Relaxed structures: P-6m2 MoC(10-10) on F-43m GaSb(100)

9 cells of MoC(10-10) on 4 of GaSb(100), with [0001] along [01-1]; the film is strained by +2.1% and −1.0% in the plane and −0.4% along its normal. The learned potential PET-MAD placed the film on the substrate, for up to three pairs of terminations. DFT then relaxed up to 6 Å on each side of the interface, with the rest of the substrate held and the rest of the film rigid, and the same atoms of each slab alone.

The interface (45 C, 32 Ga, 45 Mo and 32 Sb atoms), relaxed in r2SCAN+rVV10:
154
Lattice="0 8.6404 0 -8.6404 0 0 0 0 50.4" pbc="T T F"
Sb -2.249 0.001 7.312
Sb -6.569 4.321 7.312
Ga -2.153 1.584 9.3
Ga -6.476 2.728 9.297
Ga -6.473 5.904 9.3
Ga -2.156 7.048 9.297
Sb -8.637 2.159 10.721
Sb -4.316 2.17 10.717
Sb -8.636 6.491 10.717
Sb -4.317 6.479 10.721
Ga -8.618 0.004 12.272
Ga -4.343 0.006 12.261
Ga -4.298 4.324 12.272
Ga -0.023 4.326 12.261
Sb -6.48 0 13.801
Sb -2.16 0 13.801
Sb -6.48 4.32 13.801
Sb -2.16 4.32 13.801
Ga -6.48 2.16 15.329
Ga -2.16 2.16 15.329
Ga -6.48 6.48 15.329
Ga -2.16 6.48 15.329
Sb -4.32 2.16 16.856
Sb 0 2.16 16.856
Sb -4.32 6.48 16.856
Sb 0 6.48 16.856
Ga -4.32 0 18.383
Ga 0 0 18.383
Ga -4.32 4.32 18.383
Ga 0 4.32 18.383
Sb -6.48 0 19.911
Sb -2.16 0 19.911
Sb -6.48 4.32 19.911
Sb -2.16 4.32 19.911
Ga -6.48 2.16 21.438
Ga -2.16 2.16 21.438
Ga -6.48 6.48 21.438
Ga -2.16 6.48 21.438
Sb -4.32 2.16 22.966
Sb 0 2.16 22.966
Sb -4.32 6.48 22.966
Sb 0 6.48 22.966
Ga -4.32 0 24.493
Ga 0 0 24.493
Ga -4.32 4.32 24.493
Ga 0 4.32 24.493
Sb -6.48 0 26.021
Sb -2.16 0 26.021
Sb -6.48 4.32 26.021
Sb -2.16 4.32 26.021
Ga -6.479 2.136 27.533
Ga -6.481 6.506 27.532
Ga -2.16 2.208 27.57
Ga -2.16 6.433 27.573
Sb -8.61 2.175 29.115
Sb -4.349 2.173 29.117
Sb -8.608 6.484 29.115
Sb -4.352 6.482 29.113
Ga -7.899 4.334 30.71
Ga -5.062 4.333 30.71
Sb -2.16 4.313 30.69
Sb -6.48 0.014 30.754
Ga -3.509 0.004 30.805
Ga -0.811 0.01 30.806
C -6.481 4.335 32.325
C -3.615 4.335 32.414
C -0.706 4.335 32.414
C -6.481 1.427 32.491
C -3.609 1.429 32.528
C -0.712 1.428 32.527
C -6.481 7.242 32.492
C -3.608 7.24 32.524
C -0.712 7.24 32.525
Mo -7.921 2.866 33.181
Mo -5.04 2.866 33.181
Mo -2.16 2.864 33.173
Mo -7.921 5.805 33.181
Mo -5.04 5.805 33.181
Mo -2.16 5.806 33.172
Mo -7.933 0.015 33.253
Mo -5.028 0.015 33.253
Mo -2.161 0.016 33.256
C -7.92 4.336 34.841
C -5.041 4.336 34.841
C -2.16 4.336 34.85
C -7.92 1.467 34.891
C -5.042 1.467 34.891
C -2.16 1.454 34.899
C -7.92 7.204 34.89
C -5.041 7.204 34.89
C -2.16 7.216 34.898
Mo -6.481 0.016 35.717
Mo -3.6 0.016 35.718
Mo -0.721 0.016 35.718
Mo -6.481 2.901 35.693
Mo -3.6 2.902 35.692
Mo -0.721 2.902 35.692
Mo -6.481 5.771 35.693
Mo -3.599 5.771 35.692
Mo -0.721 5.771 35.692
C -6.481 1.456 37.372
C -3.6 1.456 37.372
C -0.72 1.456 37.372
C -6.481 4.336 37.372
C -3.6 4.336 37.372
C -0.72 4.336 37.372
C -6.481 7.216 37.372
C -3.6 7.216 37.372
C -0.72 7.216 37.372
Mo -7.921 0.016 38.208
Mo -5.04 0.016 38.208
Mo -2.16 0.016 38.208
Mo -7.921 2.896 38.208
Mo -5.04 2.896 38.208
Mo -2.16 2.896 38.208
Mo -7.921 5.776 38.208
Mo -5.04 5.776 38.208
Mo -2.16 5.776 38.208
C -7.92 1.461 39.88
C -5.04 1.461 39.88
C -2.16 1.461 39.88
C -7.92 4.341 39.88
C -5.04 4.341 39.88
C -2.16 4.341 39.88
C -7.92 7.222 39.88
C -5.04 7.222 39.88
C -2.16 7.222 39.88
Mo -6.48 0.017 40.719
Mo -3.6 0.017 40.719
Mo -0.719 0.017 40.719
Mo -6.48 2.897 40.719
Mo -3.6 2.897 40.719
Mo -0.719 2.897 40.719
Mo -6.48 5.777 40.719
Mo -3.6 5.777 40.719
Mo -0.719 5.777 40.719
C -6.476 1.459 42.455
C -3.596 1.459 42.455
C -0.716 1.459 42.455
C -6.476 4.339 42.455
C -3.596 4.339 42.455
C -0.716 4.339 42.455
C -6.476 7.22 42.455
C -3.596 7.22 42.455
C -0.716 7.22 42.455
Mo -7.917 0.017 43.133
Mo -5.037 0.017 43.133
Mo -2.156 0.017 43.133
Mo -7.917 2.897 43.133
Mo -5.037 2.897 43.133
Mo -2.156 2.897 43.133
Mo -7.917 5.778 43.133
Mo -5.037 5.778 43.133
Mo -2.156 5.778 43.133

The strained slab of P-6m2 MoC(10-10) alone (45 C and 45 Mo atoms), relaxed in r2SCAN+rVV10:
90
Lattice="0 8.6404 0 -8.6404 0 0 0 0 24" pbc="T T F"
C -6.479 1.461 6.717
C -3.598 1.461 6.717
C -0.718 1.461 6.717
C -6.478 4.341 6.717
C -3.598 4.341 6.717
C -0.718 4.341 6.717
C -6.479 7.221 6.717
C -3.598 7.221 6.717
C -0.718 7.221 6.717
Mo -7.918 0.021 7.288
Mo -5.038 0.021 7.288
Mo -2.158 0.021 7.288
Mo -7.918 2.901 7.288
Mo -5.038 2.901 7.288
Mo -2.158 2.901 7.288
Mo -7.918 5.781 7.288
Mo -5.038 5.781 7.288
Mo -2.158 5.781 7.288
C -7.918 1.461 8.995
C -5.038 1.461 8.995
C -2.158 1.461 8.995
C -7.918 4.341 8.995
C -5.038 4.341 8.995
C -2.158 4.341 8.995
C -7.918 7.221 8.995
C -5.038 7.221 8.995
C -2.158 7.221 8.995
Mo -6.478 0.021 9.806
Mo -3.598 0.021 9.806
Mo -0.718 0.021 9.806
Mo -6.478 2.901 9.806
Mo -3.598 2.901 9.806
Mo -0.718 2.901 9.806
Mo -6.478 5.781 9.806
Mo -3.598 5.781 9.806
Mo -0.718 5.781 9.806
C -6.478 1.461 11.476
C -3.598 1.461 11.476
C -0.718 1.461 11.476
C -6.478 4.341 11.476
C -3.598 4.341 11.476
C -0.718 4.341 11.476
C -6.478 7.221 11.476
C -3.598 7.221 11.476
C -0.718 7.221 11.476
Mo -7.918 0.021 12.312
Mo -5.038 0.021 12.312
Mo -2.158 0.021 12.312
Mo -7.918 2.901 12.312
Mo -5.038 2.901 12.312
Mo -2.158 2.901 12.312
Mo -7.918 5.781 12.312
Mo -5.038 5.781 12.312
Mo -2.158 5.781 12.312
C -7.918 1.467 13.984
C -5.038 1.467 13.984
C -2.158 1.467 13.984
C -7.918 4.347 13.984
C -5.038 4.347 13.984
C -2.158 4.347 13.984
C -7.918 7.227 13.984
C -5.038 7.227 13.984
C -2.158 7.227 13.984
Mo -6.478 0.022 14.823
Mo -3.597 0.022 14.823
Mo -0.717 0.022 14.823
Mo -6.478 2.902 14.823
Mo -3.597 2.902 14.823
Mo -0.717 2.902 14.823
Mo -6.478 5.783 14.823
Mo -3.597 5.783 14.823
Mo -0.717 5.783 14.823
C -6.474 1.464 16.56
C -3.593 1.464 16.56
C -0.713 1.464 16.56
C -6.474 4.345 16.56
C -3.593 4.345 16.56
C -0.713 4.345 16.56
C -6.474 7.225 16.56
C -3.593 7.225 16.56
C -0.713 7.225 16.56
Mo -7.914 0.023 17.238
Mo -5.034 0.023 17.238
Mo -2.154 0.023 17.238
Mo -7.914 2.903 17.238
Mo -5.034 2.903 17.238
Mo -2.154 2.903 17.238
Mo -7.914 5.783 17.238
Mo -5.034 5.783 17.238
Mo -2.154 5.783 17.238

The interface (45 C, 32 Ga, 45 Mo and 32 Sb atoms), relaxed in r2SCAN+rVV10:
154
Lattice="0 8.6404 0 -8.6404 0 0 0 0 48" pbc="T T F"
Ga -8.632 -0.001 6.807
Ga -4.312 4.32 6.807
Sb -6.141 0 6.922
Sb -2.484 0.003 6.926
Sb -6.805 4.323 6.926
Sb -1.821 4.32 6.922
Ga -6.482 2.159 8.529
Ga -2.161 2.16 8.532
Ga -6.481 6.48 8.532
Ga -2.162 6.48 8.529
Sb -4.321 2.171 10.103
Sb 0 2.151 10.103
Sb -4.32 6.472 10.103
Sb -0.001 6.491 10.103
Ga -4.32 0 11.622
Ga 0 0 11.622
Ga -4.32 4.32 11.622
Ga 0 4.32 11.622
Sb -6.48 0 13.149
Sb -2.16 0 13.149
Sb -6.48 4.32 13.149
Sb -2.16 4.32 13.149
Ga -6.48 2.16 14.677
Ga -2.16 2.16 14.677
Ga -6.48 6.48 14.677
Ga -2.16 6.48 14.677
Sb -4.32 2.16 16.204
Sb 0 2.16 16.204
Sb -4.32 6.48 16.204
Sb 0 6.48 16.204
Ga -4.32 0 17.732
Ga 0 0 17.732
Ga -4.32 4.32 17.732
Ga 0 4.32 17.732
Sb -6.48 0 19.259
Sb -2.16 0 19.259
Sb -6.48 4.32 19.259
Sb -2.16 4.32 19.259
Ga -6.48 2.16 20.787
Ga -2.16 2.16 20.787
Ga -6.48 6.48 20.787
Ga -2.16 6.48 20.787
Sb -4.32 2.16 22.314
Sb 0 2.16 22.314
Sb -4.32 6.48 22.314
Sb 0 6.48 22.314
Ga -4.32 0 23.841
Ga 0 0 23.841
Ga -4.32 4.32 23.841
Ga 0 4.32 23.841
Sb -6.475 4.37 25.394
Sb -2.131 4.391 25.373
Sb -6.487 8.594 25.393
Sb -2.19 8.566 25.374
Ga -2.164 2.158 26.783
Ga -6.487 2.162 26.895
Ga -6.484 6.482 27.133
Ga -2.163 6.477 27.105
Sb -4.272 1.866 28.412
Sb -0.06 2.454 28.417
Sb -4.139 5.273 28.478
Sb -0.193 7.683 28.484
Ga -7.933 5.038 28.951
Ga -5.048 7.925 28.952
C -3.634 2.16 30.53
C -0.72 2.165 30.533
C -6.546 5.036 30.547
C -6.447 7.929 30.546
C -0.724 5.048 30.61
C -3.615 5.053 30.573
C -3.632 7.916 30.61
C -0.742 7.914 30.573
C -6.498 2.163 30.711
Mo -2.19 0.71 31.247
Mo -2.164 3.617 31.247
Mo -7.911 0.732 31.275
Mo -5.071 0.726 31.347
Mo -7.925 3.601 31.348
Mo -5.085 3.594 31.275
Mo -7.928 6.492 31.312
Mo -5.068 6.476 31.314
Mo -2.178 6.483 31.285
C -2.178 2.163 32.918
C -2.179 5.04 32.943
C -2.176 7.926 32.943
C -7.94 2.153 32.972
C -5.056 2.173 32.972
C -7.938 5.048 32.977
C -5.062 5.034 32.956
C -7.934 7.932 32.956
C -5.058 7.918 32.977
Mo -6.5 0.722 33.789
Mo -3.608 0.723 33.781
Mo -0.743 0.724 33.77
Mo -6.496 3.604 33.789
Mo -3.613 3.603 33.77
Mo -0.748 3.603 33.781
Mo -6.498 6.483 33.786
Mo -3.613 6.481 33.778
Mo -0.742 6.486 33.778
C -6.498 2.163 35.451
C -3.618 2.163 35.451
C -0.738 2.163 35.451
C -6.498 5.043 35.451
C -3.618 5.043 35.451
C -0.738 5.043 35.451
C -6.498 7.923 35.451
C -3.618 7.923 35.451
C -0.738 7.923 35.451
Mo -7.938 0.723 36.287
Mo -5.058 0.723 36.287
Mo -2.178 0.723 36.287
Mo -7.938 3.603 36.287
Mo -5.058 3.603 36.287
Mo -2.178 3.603 36.287
Mo -7.938 6.483 36.287
Mo -5.058 6.483 36.287
Mo -2.178 6.483 36.287
C -7.938 2.169 37.959
C -5.058 2.169 37.959
C -2.178 2.169 37.959
C -7.938 5.049 37.959
C -5.058 5.049 37.959
C -2.178 5.049 37.959
C -7.938 7.929 37.959
C -5.058 7.929 37.959
C -2.178 7.929 37.959
Mo -6.497 0.725 38.798
Mo -3.617 0.725 38.798
Mo -0.737 0.725 38.798
Mo -6.497 3.605 38.798
Mo -3.617 3.605 38.798
Mo -0.737 3.605 38.798
Mo -6.497 6.485 38.798
Mo -3.617 6.485 38.798
Mo -0.737 6.485 38.798
C -6.493 2.167 40.534
C -3.613 2.167 40.534
C -0.733 2.167 40.534
C -6.493 5.047 40.534
C -3.613 5.047 40.534
C -0.733 5.047 40.534
C -6.493 7.927 40.534
C -3.613 7.927 40.534
C -0.733 7.927 40.534
Mo -7.934 0.725 41.212
Mo -5.054 0.725 41.212
Mo -2.174 0.725 41.212
Mo -7.934 3.605 41.212
Mo -5.054 3.605 41.212
Mo -2.174 3.605 41.212
Mo -7.934 6.485 41.212
Mo -5.054 6.485 41.212
Mo -2.174 6.485 41.212
